Relaxed structures: P-3m1 Ni2In3(01-11) on I-42m Cu2CdSnTe4(001)

4 cells of Ni2In3(01-11) on 3 of Cu2CdSnTe4(001), with [2-1-10] along [110]; the film is strained by +1.6% and +0.4% in the plane and −0.5% along its normal. The learned potential PET-MAD placed the film on the substrate, for up to three pairs of terminations. DFT then relaxed up to 6 Å on each side of the interface, with the rest of the substrate held and the rest of the film rigid, and the same atoms of each slab alone.

The interface (12 Cd, 24 Cu, 48 In, 32 Ni, 12 Sn and 48 Te atoms), relaxed in r2SCAN+rVV10:
176
Lattice="6.2137 6.2137 0 -12.4273 6.2137 0 0 0 50.4" pbc="T T F"
Te -1.33 1.679 7.655
Te -4.843 4.562 7.656
Te 1.371 4.562 7.656
Cu -9.313 6.241 7.662
Cu -3.099 6.241 7.662
Cu 3.115 6.241 7.662
Te -7.543 7.892 7.655
Te -1.33 7.892 7.655
Te -4.843 10.776 7.656
Cd -3.11 3.095 9.364
Sn -6.218 6.207 9.435
Sn -0.005 6.207 9.435
Cd -9.323 9.309 9.364
Cd -3.11 9.309 9.364
Sn -6.218 12.421 9.435
Te -7.772 4.668 11.171
Te -1.558 4.668 11.171
Te 4.655 4.668 11.171
Te -10.878 7.753 11.172
Te -4.664 7.753 11.172
Te 1.55 7.753 11.172
Cu -6.214 3.107 12.499
Cu 0 3.107 12.499
Cu -9.321 6.214 12.499
Cu -3.107 6.214 12.499
Cu 3.107 6.214 12.499
Cu -6.214 9.32 12.499
Te -1.566 1.566 13.833
Te -4.648 4.648 13.833
Te 1.566 4.648 13.833
Te -7.78 7.78 13.833
Te -1.566 7.78 13.833
Te -4.648 10.861 13.833
Cd 0 0 15.586
Sn -3.107 3.107 15.586
Sn 3.107 3.107 15.586
Cd -6.214 6.214 15.586
Cd 0 6.214 15.586
Sn -3.107 9.32 15.586
Te 1.566 1.566 17.34
Te -7.78 4.648 17.34
Te -1.566 4.648 17.34
Te 4.648 4.648 17.34
Te -4.648 7.78 17.34
Te 1.566 7.78 17.34
Cu -6.214 3.107 18.674
Cu 0 3.107 18.674
Cu -9.321 6.214 18.674
Cu -3.107 6.214 18.674
Cu 3.107 6.214 18.674
Cu -6.214 9.32 18.674
Te -1.541 1.541 20.008
Te -4.673 4.673 20.008
Te 1.541 4.673 20.008
Te -7.755 7.755 20.008
Te -1.541 7.755 20.008
Te -4.673 10.886 20.008
Sn 0 0 21.762
Cd -3.107 3.107 21.762
Cd 3.107 3.107 21.762
Sn -6.214 6.214 21.762
Sn 0 6.214 21.762
Cd -3.107 9.32 21.762
Te 1.541 1.541 23.515
Te -7.755 4.673 23.515
Te -1.541 4.673 23.515
Te 4.673 4.673 23.515
Te -4.673 7.755 23.515
Te 1.541 7.755 23.515
Cu -6.214 3.107 24.849
Cu 0 3.107 24.849
Cu -9.321 6.214 24.849
Cu -3.107 6.214 24.849
Cu 3.107 6.214 24.849
Cu -6.214 9.32 24.849
Te -4.564 4.565 26.143
Te -7.802 7.797 26.142
Te -1.609 1.584 26.239
Te -1.472 7.723 26.172
Te -4.633 10.82 26.172
Te 1.54 4.714 26.285
Cd -6.245 6.083 27.737
Sn -2.235 3.958 27.788
Cd -6.381 12.242 27.849
Cd 0.747 7.072 27.872
Sn -3.018 9.288 27.9
Sn -9.422 9.189 27.974
Te -4.544 7.508 29.531
Te -4.267 2.92 29.724
Te -8.059 4.979 29.663
Te -11.022 7.548 29.703
Te 4.378 4.68 29.776
Te -0.253 5.599 30.149
Cu -6.315 9.035 30.361
Cu -5.823 4.898 30.896
Cu 0.276 3.132 31.017
In -7.873 7.309 31.841
In 1.549 7.142 31.911
In -4.678 10.489 31.916
In -1.808 4.199 32.229
Ni -10.567 6.974 32.191
Ni -7.468 10.033 32.179
Ni -4.333 3.657 32.288
Ni -1.17 6.777 32.318
In -3.827 6.357 32.496
In -0.719 9.326 32.614
In 2.452 3.266 32.728
In 5.534 6.365 32.661
Ni -6.245 5.65 33.286
Ni -0.039 2.57 33.401
Ni 3.117 5.677 33.439
Ni -3.148 8.773 33.382
In -8.923 5.32 33.726
In -5.841 8.395 33.688
In -2.813 2.099 33.844
In 0.381 5.282 33.873
In -4.758 4.168 34.848
In -10.928 7.261 34.844
In -7.795 10.36 34.847
In -1.65 7.254 34.865
Ni -4.347 6.897 35.219
Ni -1.218 0.66 35.288
Ni -7.469 3.788 35.258
Ni 1.878 3.762 35.315
In -6.849 6.298 35.795
In -3.766 9.41 35.819
In -0.648 3.162 35.861
In 2.491 6.251 35.895
Ni -3.199 2.597 36.449
Ni -9.377 5.713 36.422
Ni -6.279 8.813 36.423
Ni -0.074 5.709 36.468
In -2.816 5.323 36.77
In -8.999 8.429 36.775
In 0.299 8.437 36.77
In -5.891 11.551 36.784
In -1.659 1.085 37.94
In -7.872 4.192 37.94
In 1.448 4.192 37.94
In -4.765 7.299 37.94
Ni -1.28 3.814 38.284
Ni -7.494 6.921 38.284
Ni 1.827 6.921 38.284
Ni -4.387 10.028 38.284
In -3.795 3.222 38.896
In -10.009 6.329 38.896
In -0.689 6.329 38.896
In -6.902 9.435 38.896
Ni -3.228 5.763 39.446
Ni -9.441 8.87 39.446
Ni -0.121 8.87 39.446
Ni -6.335 11.976 39.446
In 0.282 2.251 39.799
In -5.932 5.358 39.799
In 3.388 5.358 39.799
In -2.825 8.464 39.799
In -1.738 4.272 40.979
In -7.951 7.379 40.979
In 1.369 7.379 40.979
In -4.844 10.486 40.979
Ni -4.448 3.879 41.356
Ni -10.662 6.986 41.356
Ni -1.341 6.986 41.356
Ni -7.555 10.093 41.356
In 2.455 3.188 42.142
In -3.759 6.295 42.142
In 5.562 6.295 42.142
In -0.652 9.402 42.142
Ni -0.131 2.671 42.297
Ni -6.344 5.777 42.297
Ni 2.976 5.777 42.297
Ni -3.237 8.884 42.297
In -2.737 2.167 42.763
In -8.951 5.273 42.763
In 0.369 5.273 42.763
In -5.844 8.38 42.763

The strained slab of P-3m1 Ni2In3(01-11) alone (48 In and 32 Ni atoms), relaxed in r2SCAN+rVV10:
80
Lattice="6.2137 6.2137 0 -12.4273 6.2137 0 0 0 24" pbc="T T F"
In -1.728 4.256 6.647
In -7.941 7.363 6.647
In 1.379 7.363 6.647
In -4.834 10.47 6.647
Ni -4.359 3.779 7.06
Ni -10.573 6.886 7.06
Ni -1.252 6.886 7.06
Ni -7.466 9.993 7.06
In 2.379 3.254 7.206
In -3.835 6.36 7.206
In 5.486 6.36 7.206
In -0.728 9.467 7.206
Ni -0.033 2.558 7.988
Ni -6.247 5.665 7.988
Ni 3.074 5.665 7.988
Ni -3.14 8.772 7.988
In -2.737 2.157 8.385
In -8.95 5.264 8.385
In 0.37 5.264 8.385
In -5.843 8.37 8.385
In -4.759 4.184 9.552
In -10.972 7.29 9.552
In -1.652 7.29 9.552
In -7.866 10.397 9.552
Ni -1.246 0.673 9.914
Ni -7.459 3.78 9.914
Ni 1.861 3.78 9.914
Ni -4.352 6.887 9.914
In -0.669 3.196 10.451
In -6.882 6.303 10.451
In 2.438 6.303 10.451
In -3.775 9.409 10.451
Ni -3.189 2.601 11.078
Ni -9.403 5.708 11.078
Ni -0.082 5.708 11.078
Ni -6.296 8.815 11.078
In -2.81 5.335 11.433
In -9.024 8.442 11.433
In 0.297 8.442 11.433
In -5.917 11.549 11.433
In -1.669 1.09 12.575
In -7.882 4.197 12.575
In 1.438 4.197 12.575
In -4.775 7.304 12.575
Ni -1.29 3.82 12.919
Ni -7.504 6.926 12.919
Ni 1.817 6.926 12.919
Ni -4.397 10.033 12.919
In -3.805 3.227 13.531
In -10.019 6.334 13.531
In -0.698 6.334 13.531
In -6.912 9.441 13.531
Ni -3.238 5.768 14.081
Ni -9.451 8.875 14.081
Ni -0.131 8.875 14.081
Ni -6.345 11.982 14.081
In 0.272 2.256 14.434
In -5.942 5.363 14.434
In 3.378 5.363 14.434
In -2.835 8.47 14.434
In -1.748 4.278 15.614
In -7.961 7.385 15.614
In 1.359 7.385 15.614
In -4.854 10.491 15.614
Ni -4.458 3.885 15.991
Ni -10.671 6.991 15.991
Ni -1.351 6.992 15.991
Ni -7.565 10.098 15.991
In 2.445 3.194 16.777
In -3.769 6.301 16.777
In 5.552 6.301 16.777
In -0.662 9.408 16.777
Ni -0.141 2.676 16.932
Ni -6.354 5.783 16.932
Ni 2.966 5.783 16.932
Ni -3.247 8.89 16.932
In -2.748 2.172 17.398
In -8.961 5.279 17.398
In 0.359 5.279 17.398
In -5.854 8.386 17.398
